Relaxed surfaces of HfZrSb2Ir2 (P-4m2)

Miller indices refer to the conventional cell with roughly a = 4.5 Å, c = 6.3 Å. A slab's termination, or an adsorbate's site, needn't be the most stable one. Unless it was free, the lattice is the bulk crystal's, which may come from another functional.

A (100) slab (3 Hf, 6 Ir, 6 Sb and 3 Zr atoms), relaxed in r2SCAN with the first 6 atoms held:
18
Lattice="4.4652 0 0 0 6.3154 0 0 0 26.1629" pbc="T T F"
Hf 0 0 11.965
Ir 2.233 1.566 11.965
Sb 0 3.158 11.965
Sb 2.233 0 14.198
Zr 2.233 3.158 14.198
Ir 0 4.749 14.198
Sb 0 3.285 7.295
Hf 0 0.042 7.614
Ir 2.233 1.549 7.677
Zr 2.233 3.129 9.676
Ir 0 4.791 9.743
Sb 2.233 6.278 9.77
Ir 2.233 1.607 16.425
Sb 0 3.118 16.398
Hf 0 6.297 16.47
Ir 0 4.729 18.461
Zr 2.233 3.206 18.571
Sb 2.233 0.113 18.852

A (112) slab (5 Hf, 10 Ir, 10 Sb and 5 Zr atoms), relaxed in r2SCAN:
30
Lattice="6.3147 0 0 0 8.9308 0 0 0 23.9487" pbc="T T F"
Sb 6.218 2.243 7.32
Sb 6.201 6.69 7.302
Zr 3.133 2.236 7.59
Hf 3.127 6.696 7.626
Ir 1.612 4.479 7.701
Ir 1.621 8.918 7.694
Zr 0.044 -0.001 9.69
Hf 0.035 4.467 9.699
Ir 4.71 6.689 9.743
Sb 3.218 0.006 9.775
Ir 4.709 2.242 9.75
Sb 3.211 4.461 9.775
Ir 1.606 0.012 11.984
Sb 0.011 2.233 11.974
Hf 3.163 2.233 11.974
Ir 1.606 4.455 11.965
Sb 0.019 6.699 11.974
Zr 3.165 6.699 11.974
Hf 0.035 0 14.25
Sb 3.211 0.006 14.174
Ir 4.709 2.225 14.198
Sb 3.218 4.461 14.174
Ir 4.71 6.708 14.206
Zr 0.044 4.468 14.259
Ir 1.612 8.919 16.248
Ir 1.621 4.479 16.255
Hf 3.127 6.702 16.323
Zr 3.133 2.231 16.359
Sb 6.218 2.224 16.628
Sb 6.201 6.708 16.646

A (101) slab (4 Hf, 8 Ir, 8 Sb and 4 Zr atoms), relaxed in r2SCAN with the first 12 atoms held:
24
Lattice="4.4652 0 0 0 7.7344 0 0 0 27.7607" pbc="T T F"
Hf 0 2.579 11.146
Zr 2.233 6.446 11.146
Ir 0 0.011 12.065
Ir 2.233 3.858 12.05
Sb 2.233 1.29 12.969
Sb 0 5.157 12.969
Hf 0 0.001 14.792
Zr 2.233 3.868 14.792
Ir 2.233 1.28 15.696
Ir 0 5.168 15.711
Sb 0 2.579 16.615
Sb 2.233 6.447 16.615
Zr 2.233 1.292 7.566
Hf 0 5.154 7.601
Ir 0 2.587 8.42
Ir 2.233 6.438 8.407
Sb 0 0.005 9.3
Sb 2.233 3.863 9.312
Zr 2.233 1.291 18.456
Hf 0 5.157 18.454
Ir 0 2.59 19.299
Ir 2.233 6.436 19.299
Sb 2.233 3.873 20.109
Sb 0 7.729 20.112

A (001) slab (4 Hf, 8 Ir, 8 Sb and 4 Zr atoms), relaxed in r2SCAN with the first 10 atoms held:
24
Lattice="6.3147 0 0 0 6.3147 0 0 0 27.6307" pbc="T T F"
Sb 0 0 12.224
Zr 3.157 0 12.224
Zr 0 3.157 12.224
Sb 3.157 3.157 12.224
Ir 4.736 1.579 13.815
Ir 1.579 4.736 13.815
Hf 0 0 15.382
Sb 3.157 0 15.382
Sb 0 3.157 15.382
Hf 3.157 3.157 15.382
Ir 4.736 1.579 7.886
Sb 0.131 3.289 8.923
Sb 3.026 6.183 8.923
Hf 6.273 0.041 9.154
Hf 3.199 3.116 9.154
Ir 1.579 1.579 10.672
Ir 4.736 4.736 10.672
Ir 1.579 1.579 16.909
Ir 4.736 4.736 16.909
Zr 0.026 3.183 18.48
Zr 3.132 6.289 18.48
Sb 6.197 0.117 18.641
Sb 3.275 3.04 18.641
Ir 1.579 4.736 19.72

A (110) slab (5 Hf, 10 Ir, 10 Sb and 5 Zr atoms), relaxed in r2SCAN:
30
Lattice="6.3147 0 0 0 6.3154 0 0 0 30.7867" pbc="T T F"
Ir 4.731 4.748 7.901
Sb 3.028 3.035 8.942
Sb 0.127 0.133 8.951
Zr 6.278 3.195 9.137
Hf 3.195 6.279 9.181
Ir 4.735 1.562 10.696
Ir 1.58 4.75 10.696
Zr 3.159 3.159 12.21
Hf -0.001 6.314 12.213
Sb 3.154 0.003 12.267
Sb 0.004 3.154 12.253
Ir 1.579 1.568 13.812
Ir 4.738 4.748 13.813
Sb 0.001 0 15.393
Hf 3.159 0 15.393
Zr 0 3.158 15.393
Sb 3.158 3.158 15.393
Ir 4.738 1.567 16.974
Ir 1.579 4.748 16.975
Sb 0.004 3.162 18.534
Sb 3.154 6.312 18.52
Hf -0.001 0.001 18.574
Zr 3.159 3.156 18.577
Ir 1.58 1.565 20.09
Ir 4.735 4.753 20.09
Hf 3.195 0.037 21.606
Zr 6.278 3.12 21.65
Sb 3.028 3.28 21.844
Sb 0.127 6.183 21.836
Ir 4.731 1.567 22.886

A (201) slab (5 Hf, 10 Ir, 10 Sb and 5 Zr atoms), relaxed in r2SCAN with the first 10 atoms held:
30
Lattice="4.4652 0 0 0 13.3967 0 0 0 25.5246" pbc="T T F"
Ir 2.233 5.943 11.179
Zr 2.233 0.745 11.71
Sb 0 7.443 11.71
Ir 0 2.245 12.24
Sb 2.233 3.722 12.762
Hf 0 10.42 12.762
Ir 2.233 11.897 13.284
Sb 0 0.001 13.815
Zr 2.233 6.699 13.815
Ir 0 8.2 14.345
Zr 2.233 2.256 7.678
Ir 0 3.617 8.234
Sb 2.233 5.327 8.399
Hf 0 11.89 8.64
Ir 2.233 13.364 9.082
Sb 0 1.41 9.636
Zr 2.233 8.156 9.582
Ir 0 9.668 10.139
Hf 0 4.466 10.645
Sb 2.233 11.122 10.645
Sb 2.233 9.64 14.795
Hf 0 3.024 14.891
Ir 2.233 4.432 15.36
Zr 2.233 12.611 15.946
Sb 0 5.965 16.045
Ir 0 0.724 16.4
Sb 2.233 2.179 16.803
Hf 0 8.859 16.872
Ir 2.233 10.364 17.299
Sb 0 11.766 17.916

A (113) slab (12 Hf, 24 Ir, 24 Sb and 12 Zr atoms), relaxed in r2SCAN:
72
Lattice="6.3147 0 0 0 22.7687 0 0 0 25.5091" pbc="T T F"
Sb 2.996 21.952 7.444
Zr 6.183 21.851 7.744
Ir 1.48 12.992 8.109
Sb 6.098 15.05 8.079
Ir 4.778 1.283 8.208
Sb 3.075 3.527 8.246
Hf 0.004 3.461 8.548
Hf 3.052 14.885 8.5
Ir 1.597 17.104 8.927
Ir 4.824 5.608 9.049
Sb 3.136 7.865 9.083
Sb 6.268 19.265 9.146
Zr 3.167 19.371 9.211
Zr 0.054 7.816 9.334
Ir 4.843 9.978 9.825
Ir 1.521 21.473 9.785
Sb 3.215 12.134 9.938
Hf 0.039 12.324 10.094
Hf 3.171 0.891 10.164
Sb 0.034 0.883 10.267
Ir 4.696 14.461 10.519
Ir 1.563 3.042 10.645
Zr 0.021 16.643 10.901
Zr 3.236 5.238 11.013
Sb 3.197 16.697 10.978
Sb 0.092 5.249 11.11
Ir 4.705 18.869 11.415
Ir 1.612 7.433 11.478
Hf 3.247 9.602 11.802
Sb 0.111 9.643 11.875
Sb 3.147 21.045 11.921
Hf 6.296 20.997 11.918
Ir 1.637 11.824 12.23
Ir 4.744 0.421 12.375
Zr 3.171 13.999 12.647
Sb 0.027 14.014 12.692
Sb 3.184 2.626 12.818
Zr 0.014 2.642 12.862
Ir 1.587 16.22 13.134
Ir 4.795 4.817 13.279
Sb 3.269 6.997 13.634
Hf 3.138 18.413 13.591
Sb 6.304 18.364 13.588
Hf 0.09 7.039 13.707
Ir 4.77 9.207 14.031
Ir 1.548 20.541 14.094
Sb 3.249 11.391 14.399
Zr 0.078 11.403 14.496
Sb 0.04 22.712 14.531
Zr 3.179 22.766 14.608
Ir 4.72 13.599 14.864
Ir 1.538 2.18 14.99
Sb 3.192 15.758 15.242
Hf 0.014 15.75 15.345
Hf 3.197 4.317 15.415
Sb 0.058 4.506 15.571
Ir 1.686 6.663 15.684
Ir 4.678 17.936 15.724
Zr 3.212 8.825 16.175
Zr 0.009 20.038 16.298
Sb 6.294 8.776 16.426
Sb 3.111 20.144 16.363
Ir 1.667 11.033 16.46
Ir 4.755 22.305 16.583
Hf 6.21 1.756 17.009
Hf 3.161 13.18 16.961
Sb 6.232 13.113 17.263
Ir 1.621 15.358 17.301
Sb 2.94 1.591 17.43
Ir 4.638 3.649 17.4
Zr 3.026 17.558 17.765
Sb 6.154 17.457 18.065
